Relaxed structures: Fm-3m CaF2(110) on C2/c Y2MoO6(100)

3 cells of CaF2(110) on 1 of Y2MoO6(100), with [001] along [001]; the film is strained by −1.7% and −4.6% in the plane and +3.2% along its normal. The learned potential PET-MAD placed the film on the substrate, for up to three pairs of terminations. DFT then relaxed up to 6 Å on each side of the interface, with the rest of the substrate held and the rest of the film rigid, and the same atoms of each slab alone.

The interface (30 Ca, 60 F, 12 Mo, 72 O and 24 Y atoms), relaxed in r2SCAN+rVV10:
198
Lattice="5.3349 0 0 0 10.9804 0 0 0 56" pbc="T T F"
O 3.603 5.005 6.514
O 0.936 5.978 6.517
O 0.017 2.882 6.613
O 2.686 8.1 6.613
Mo 4.388 4.005 7.627
Mo 1.724 6.979 7.627
Y 1.41 1.5 7.805
Y 4.078 9.481 7.805
O 3.019 3.053 8.422
O 0.352 7.928 8.422
O 2.925 0.168 8.632
O 0.258 10.813 8.626
O 5.158 5.09 8.893
O 2.49 5.893 8.895
O 0.397 2.539 9.252
O 3.063 8.442 9.251
Y 4.227 1.208 10.203
Y 1.598 4.097 10.16
Y 4.266 6.885 10.158
Y 1.561 9.774 10.201
O 2.837 2.594 11.304
O 0.168 8.388 11.304
O 3.375 5.149 11.431
O 0.707 5.832 11.43
O 0.273 0.193 11.584
O 2.94 10.788 11.585
O 0.076 3.07 11.829
O 2.744 7.911 11.829
Mo 4.012 3.936 12.582
Mo 1.344 7.044 12.582
Y 1.73 1.275 12.806
Y 4.397 9.706 12.806
O 2.785 3.242 13.742
O 0.117 7.738 13.742
O 4.827 4.932 13.84
O 2.159 6.049 13.84
O 3.52 0.559 14.29
O 0.852 10.422 14.29
O 0.227 2.248 14.388
O 2.895 8.732 14.388
Y 1.282 4.216 15.325
Y 3.95 6.765 15.325
Mo 4.335 1.554 15.548
Mo 1.667 9.427 15.548
O 2.936 2.421 16.302
O 0.268 8.56 16.302
O 2.734 5.289 16.518
O 0.066 5.691 16.518
O 4.976 0.342 16.699
O 2.309 10.639 16.699
O 0.18 2.897 16.807
O 2.848 8.083 16.807
Y 1.448 1.484 17.937
Y 4.116 4.308 17.937
Y 1.448 6.672 17.937
Y 4.116 9.496 17.937
O 2.717 2.897 19.067
O 0.049 8.083 19.067
O 3.255 0.342 19.175
O 0.588 10.639 19.175
O 0.163 5.289 19.356
O 2.831 5.691 19.356
O 5.296 2.421 19.572
O 2.629 8.56 19.572
Mo 3.897 1.554 20.326
Mo 1.23 9.427 20.326
Y 1.615 4.216 20.549
Y 4.282 6.765 20.549
O 2.67 2.248 21.486
O 0.002 8.732 21.486
O 4.712 0.559 21.584
O 2.045 10.422 21.584
O 3.405 4.932 22.034
O 0.738 6.049 22.034
O 0.113 3.242 22.132
O 2.78 7.738 22.132
Y 1.167 1.275 23.068
Y 3.835 9.706 23.068
Mo 4.22 3.936 23.292
Mo 1.553 7.044 23.292
O 2.814 3.075 24.01
O 0.15 7.903 24.021
O 2.621 0.201 24.29
O 5.29 10.774 24.29
O 4.867 5.15 24.431
O 2.203 5.833 24.43
O 0.055 2.588 24.556
O 2.726 8.389 24.571
Y 4.008 1.191 25.683
Y 1.332 4.064 25.668
Y 3.995 6.92 25.693
Y 1.331 9.776 25.694
O 2.589 2.61 26.693
O 5.227 8.387 26.715
O 3.12 5.121 26.915
O 0.449 5.847 26.907
O 5.334 0.142 27.206
O 2.664 10.835 27.208
O 5.237 3.009 27.344
O 2.542 7.955 27.443
Y 1.467 1.457 28.134
Mo 3.853 3.943 28.093
Y 4.129 9.543 28.141
Mo 1.161 6.97 28.154
O 2.924 2.944 29.227
O 1.977 5.94 29.223
O 4.687 4.922 29.274
O 0.119 7.944 29.288
F 0.638 1.494 30.191
F 3.741 9.911 30.392
Ca 4.593 4.485 31.519
Ca 4.807 7.965 31.509
Ca 4.689 0.558 31.633
F 3.371 6.277 31.703
F 0.676 6.162 31.752
F 0.772 9.812 31.769
F 3.643 2.484 31.896
F 0.694 4.133 33.405
F 0.67 0.835 33.53
Ca 2.037 6.197 33.494
F 3.4 8.218 33.455
F 3.399 0.485 33.552
Ca 2.195 2.506 33.634
F 3.413 4.405 33.648
F 0.643 7.984 33.676
Ca 1.898 9.825 33.691
Ca 4.734 4.352 35.526
F 0.742 6.134 35.532
F 3.334 6.213 35.541
Ca 4.676 7.996 35.548
Ca 4.707 0.69 35.575
F 0.779 2.515 35.58
F 3.382 2.493 35.557
F 3.305 9.837 35.609
F 0.688 9.863 35.589
F 0.669 0.686 37.537
F 3.405 0.687 37.536
Ca 2.037 2.517 37.537
F 0.669 4.346 37.537
F 3.405 4.347 37.536
Ca 2.037 6.177 37.537
F 0.669 8.006 37.537
F 3.405 8.007 37.536
Ca 2.037 9.837 37.537
Ca 4.705 0.687 39.516
F 0.738 2.517 39.516
F 3.336 2.516 39.516
Ca 4.705 4.347 39.516
F 0.738 6.177 39.516
F 3.336 6.176 39.516
Ca 4.705 8.007 39.516
F 0.738 9.837 39.516
F 3.336 9.836 39.516
F 0.669 0.686 41.496
F 3.405 0.687 41.495
Ca 2.037 2.517 41.496
F 0.669 4.346 41.496
F 3.405 4.347 41.495
Ca 2.037 6.177 41.496
F 0.669 8.006 41.496
F 3.405 8.007 41.495
Ca 2.037 9.837 41.496
Ca 4.705 0.687 43.475
F 0.738 2.517 43.475
F 3.336 2.516 43.475
Ca 4.705 4.347 43.475
F 0.738 6.177 43.475
F 3.336 6.176 43.475
Ca 4.705 8.007 43.475
F 0.738 9.837 43.475
F 3.336 9.836 43.475
Ca 2.038 2.516 45.434
Ca 2.038 6.176 45.434
Ca 2.038 9.836 45.434
F 0.666 0.685 45.463
F 3.409 0.685 45.462
F 0.666 4.346 45.463
F 3.409 4.345 45.462
F 0.666 8.006 45.463
F 3.409 8.005 45.462
F 0.732 2.514 47.412
F 3.34 2.515 47.41
F 0.732 6.174 47.412
F 3.34 6.175 47.41
F 0.732 9.835 47.412
F 3.34 9.835 47.41
Ca 4.704 0.685 47.512
Ca 4.704 4.345 47.512
Ca 4.704 8.005 47.512
Ca 2.037 2.514 49.251
Ca 2.037 6.174 49.251
Ca 2.037 9.834 49.251
F 0.729 0.683 49.446
F 3.347 0.684 49.441
F 0.729 4.343 49.446
F 3.347 4.344 49.441
F 0.729 8.004 49.446
F 3.347 8.004 49.441

The strained slab of Fm-3m CaF2(110) alone (30 Ca and 60 F atoms), relaxed in r2SCAN+rVV10:
90
Lattice="5.3349 0 0 0 10.9804 0 0 0 32" pbc="T T F"
F 0.687 2.519 7.085
F 3.398 2.519 7.084
F 0.687 6.18 7.085
F 3.398 6.18 7.084
F 0.687 9.84 7.085
F 3.398 9.84 7.084
Ca 4.71 0.689 7.261
Ca 4.71 4.35 7.261
Ca 4.71 8.01 7.261
Ca 2.042 2.52 9.006
Ca 2.042 6.18 9.006
Ca 2.042 9.84 9.006
F 0.68 0.69 9.105
F 3.404 0.69 9.104
F 3.404 4.35 9.104
F 0.68 4.35 9.105
F 0.68 8.01 9.105
F 3.404 8.01 9.104
F 0.745 2.521 11.048
F 3.339 2.521 11.047
F 0.745 6.181 11.048
F 3.339 6.181 11.047
F 0.745 9.841 11.048
F 3.339 9.841 11.047
Ca 4.709 0.691 11.079
Ca 4.709 4.351 11.079
Ca 4.709 8.011 11.079
F 0.673 0.691 13.03
F 3.41 0.692 13.03
Ca 2.042 2.522 13.03
F 0.673 4.352 13.03
F 3.41 4.352 13.03
Ca 2.042 6.182 13.03
F 0.673 8.012 13.03
F 3.41 8.012 13.03
Ca 2.042 9.842 13.03
Ca 4.709 0.692 15.01
F 0.742 2.522 15.009
F 3.341 2.522 15.009
Ca 4.709 4.352 15.01
F 0.742 6.182 15.009
F 3.341 6.182 15.009
Ca 4.709 8.012 15.01
F 0.742 9.842 15.009
F 3.341 9.842 15.009
F 0.673 0.691 16.989
F 3.41 0.692 16.989
Ca 2.042 2.522 16.989
F 0.673 4.352 16.989
F 3.41 4.352 16.989
Ca 2.042 6.182 16.989
F 0.673 8.012 16.989
F 3.41 8.012 16.989
Ca 2.042 9.842 16.989
Ca 4.709 0.692 18.969
F 0.742 2.522 18.968
F 3.341 2.522 18.968
Ca 4.709 4.352 18.969
F 0.742 6.182 18.968
F 3.341 6.182 18.968
Ca 4.709 8.012 18.969
F 0.742 9.842 18.968
F 3.341 9.842 18.968
Ca 2.042 2.521 20.927
Ca 2.042 6.181 20.927
Ca 2.042 9.841 20.927
F 0.671 0.691 20.957
F 3.414 0.691 20.956
F 0.671 4.351 20.957
F 3.414 4.351 20.956
F 0.671 8.011 20.957
F 3.414 8.011 20.956
F 0.737 2.519 22.906
F 3.344 2.52 22.904
F 0.737 6.18 22.906
F 3.344 6.18 22.904
F 0.737 9.84 22.906
F 3.344 9.84 22.904
Ca 4.708 0.69 23.006
Ca 4.708 4.35 23.006
Ca 4.708 8.01 23.006
Ca 2.042 2.519 24.744
Ca 2.042 6.179 24.744
Ca 2.042 9.839 24.744
F 0.734 0.689 24.94
F 3.351 0.689 24.934
F 0.734 4.349 24.94
F 3.351 4.35 24.934
F 0.734 8.009 24.94
F 3.351 8.01 24.934
